Relaxed crystal structures

PN9S (P21/c), relaxed in r2SCAN+rVV10:
{"group": "P2_1/c", "cell": {"a": 6.121, "b": 15.051, "c": 7.625, "beta": 98}, "sites": [["P", "4e", 0.0817, 0.1525, 0.3831], ["N", "4e", 0.014, 0.634, 0.3319], ["N", "4e", 0.1252, 0.5667, 0.3702], ["N", "4e", 0.1606, 0.672, 0.039], ["N", "4e", 0.1819, 0.2458, 0.8433], ["N", "4e", 0.1833, 0.648, 0.8886], ["N", "4e", 0.2223, 0.6277, 0.7544], ["N", "4e", 0.227, 0.5074, 0.4207], ["N", "4e", 0.3315, 0.2154, 0.9511], ["N", "4e", 0.4688, 0.1825, 0.0414], ["S", "4e", 0.2814, 0.0716, 0.5145]]}

NaTi(CO3)(PO4) (P21), relaxed in r2SCAN+rVV10:
{"group": "P2_1", "cell": {"a": 5.201, "b": 6.353, "c": 8.703, "beta": 89.68}, "sites": [["Na", "2a", 0.1273, 0, 0.3672], ["Ti", "2a", 0.2428, 0.1963, 0.8361], ["C", "2a", 0.4103, 0.2178, 0.5742], ["P", "2a", 0.2656, 0.7015, 0.928], ["O", "2a", 0.1607, 0.2019, 0.6132], ["O", "2a", 0.0828, 0.7073, 0.0664], ["O", "2a", 0.2097, 0.5108, 0.8281], ["O", "2a", 0.2301, 0.8984, 0.8295], ["O", "2a", 0.4862, 0.2094, 0.441], ["O", "2a", 0.5526, 0.2365, 0.6967], ["O", "2a", 0.4567, 0.1966, 0.0109]]}

RbHoP2O7 (P21/c), relaxed in r2SCAN+rVV10:
{"group": "P2_1/c", "cell": {"a": 7.597, "b": 10.868, "c": 8.619, "beta": 105}, "sites": [["Rb", "4e", 0.1882, 0.1815, 0.056], ["Ho", "4e", 0.2313, 0.5947, 0.2524], ["P", "4e", 0.1338, 0.6009, 0.8165], ["P", "4e", 0.4434, 0.6428, 0.6861], ["O", "4e", 0.0174, 0.5013, 0.7146], ["O", "4e", 0.0766, 0.7286, 0.7489], ["O", "4e", 0.1379, 0.591, 0.9915], ["O", "4e", 0.34, 0.5763, 0.806], ["O", "4e", 0.3352, 0.6109, 0.5173], ["O", "4e", 0.3666, 0.0875, 0.7697], ["O", "4e", 0.4522, 0.7206, 0.2244]]}

TlHP2O7 (P21/c), relaxed in r2SCAN+rVV10:
{"group": "P2_1/c", "cell": {"a": 7.187, "b": 9.016, "c": 9.824, "beta": 119.02}, "sites": [["Tl", "4e", 0.0228, 0.207, -0.0033], ["H", "4e", 0.44, 0.5535, 0.7938], ["P", "4e", 0.0553, 0.0083, 0.7326], ["P", "4e", 0.444, 0.6413, 0.2678], ["O", "4e", -0.0087, 0.5077, 0.3613], ["O", "4e", 0.0527, 0.1735, 0.7024], ["O", "4e", 0.0763, 0.0831, 0.4098], ["O", "4e", 0.2971, 0.5486, 0.3168], ["O", "4e", 0.3247, 0.722, 0.6759], ["O", "4e", 0.3638, 0.1782, 0.0805], ["O", "4e", 0.4901, 0.541, 0.1588]]}

TlHP2O7 (P21/c), relaxed in r2SCAN+rVV10:
{"group": "P2_1/c", "cell": {"a": 6.631, "b": 10.657, "c": 8.496, "beta": 102.14}, "sites": [["Tl", "4e", 0.2488, 0.6055, 0.2707], ["H", "4e", 0.0855, 0.1654, 0.7686], ["P", "4e", 0.1771, 0.55, 0.8447], ["P", "4e", 0.474, 0.6571, 0.6712], ["O", "4e", 0.0696, 0.4426, 0.7436], ["O", "4e", 0.0603, 0.6778, 0.7881], ["O", "4e", 0.2145, 0.5307, 1.0221], ["O", "4e", 0.3954, 0.5681, 0.8005], ["O", "4e", 0.3009, 0.6604, 0.5241], ["O", "4e", 0.3242, 0.0971, 0.8471], ["O", "4e", 0.5137, 0.7136, 0.2495]]}

Ba2P2O7 (Pnma), relaxed in r2SCAN+rVV10:
{"group": "Pnma", "cell": {"a": 9.271, "b": 5.591, "c": 13.775}, "sites": [["Ba", "4c", 0.1375, 0.25, 0.0828], ["Ba", "4c", 0.1577, 0.25, 0.7538], ["P", "4c", 0.0467, 0.25, 0.3155], ["P", "4c", 0.2816, 0.25, 0.4572], ["O", "4c", 0.1159, 0.25, 0.4233], ["O", "4c", 0.2762, 0.25, 0.5678], ["O", "4c", 0.3851, 0.25, 0.1686], ["O", "8d", 0.0965, 0.0246, 0.2631], ["O", "8d", 0.1444, 0.5256, 0.9185]]}
